Relaxed point defects in Au3InSb2 (I4/mmm)

Each is one defect in a periodic cell, named by the atoms that it adds and removes. Nearby atoms may have rearranged, and its site needn't be the most stable one. Unless it was free, the lattice is the bulk crystal's, which may come from another functional.

One interstitial H atom (Au24HIn8Sb16), relaxed in r2SCAN with the lattice free:
49
Lattice="0.0166 7.2049 -0.028 -8.6138 -7.2154 -0.2746 -16.5618 -14.4993 17.257" pbc="T T T"
Sb -9.186 -7.049 2.401
Sb -8.513 -3.479 2.395
Sb -4.81 -3.386 2.458
Au -11.047 -4.913 2.644
Sb -4.207 0.121 2.566
Au -10.928 -9.201 2.7
Au -6.568 -5.526 2.701
Au -6.724 -1.325 2.669
Au -7.737 0.319 4.915
Au -12.511 -3.554 5.222
Au -12.345 -7.755 5.398
H -8.959 -0.808 5.468
Au -8.067 -4.112 5.595
Sb -10.59 -5.559 5.71
Sb -14.21 -5.631 5.808
Sb -10.128 -2.255 5.918
Sb -6.22 -2.013 5.897
In -16.76 -11.157 8.365
Au -14.899 -9.05 8.35
In -12.454 -7.55 8.453
Au -14.628 -5.775 8.489
Au -10.595 -5.449 8.464
In -17.101 -14.496 8.627
Au -10.321 -2.168 8.61
In -12.794 -10.886 8.781
Sb -18.962 -9.234 11.075
Sb -15.239 -9.181 11.098
Sb -14.661 -5.648 11.233
Sb -10.928 -5.58 11.219
Au -17.089 -11.333 11.38
Au -12.775 -7.726 11.495
Au -17.153 -14.31 11.58
Au -12.847 -10.705 11.733
Au -18.549 -12.88 14.012
Au -18.421 -15.824 14.111
Au -14.248 -9.263 14.175
Sb -20.945 -14.399 14.321
Au -14.115 -12.221 14.261
Sb -20.326 -10.73 14.321
Sb -16.638 -10.796 14.44
Sb -16.032 -7.111 14.514
In -23.225 -16.182 16.944
In -22.765 -12.547 16.926
Au -25.153 -21.344 16.972
Au -20.845 -17.726 17.037
In -18.456 -8.946 17.038
Au -20.849 -14.585 17.074
In -18.92 -12.563 17.123
Au -16.558 -10.983 17.192

One In vacancy (Au27In8Sb18), relaxed in r2SCAN:
53
Lattice="11.9358 0 0 -5.9679 -5.9679 8.7995 0 -23.8715 17.599" pbc="T T T"
Au 0 0 0
Au 3.996 0 0
Au 7.939 0 0
Au 0 -3.984 5.735
Au 3.962 -3.962 5.789
Au 7.974 -3.962 5.789
Sb -1.999 -5.968 6.065
Sb 1.999 -5.968 6.065
Sb 5.968 -5.968 6.067
In 3.946 -11.936 8.799
In 7.99 -11.936 8.799
Au -1.938 -9.997 8.799
Au 1.938 -9.997 8.799
Au 5.968 -9.964 8.799
In -3.968 -7.968 8.799
In 0 -7.99 8.799
In 3.968 -7.968 8.799
Sb 1.955 -13.89 11.517
Sb 5.968 -13.934 11.534
Sb 9.981 -13.89 11.517
Sb -1.955 -9.981 11.517
Sb 1.955 -9.981 11.517
Sb 5.968 -9.937 11.534
Au 3.962 -15.898 11.81
Au 7.974 -15.898 11.81
Au 0 -11.936 11.82
Au 0 -15.92 11.864
Au -3.984 -11.936 11.864
Au 3.984 -11.936 11.864
Au 1.984 -17.904 14.535
Au 9.952 -17.904 14.535
Au 5.968 -13.92 14.535
Au 5.968 -17.904 14.579
Au -2.006 -13.942 14.589
Au 2.006 -13.942 14.589
Sb 0 -19.902 14.865
Sb 4.013 -19.858 14.881
Sb 7.922 -19.858 14.881
Sb -4.013 -15.949 14.881
Sb 0 -15.905 14.865
Sb 4.013 -15.949 14.881
In -2 -21.871 17.599
In 2 -21.871 17.599
In 5.968 -21.85 17.599
Au 0 -19.875 17.599
Au -4.03 -19.842 17.599
Au 4.03 -19.842 17.599
Sb 0 -23.872 20.331
Sb 3.969 -23.872 20.333
Sb 7.967 -23.872 20.333
Au -2.006 -25.877 20.609
Au 2.006 -25.877 20.609
Au 5.968 -25.855 20.663
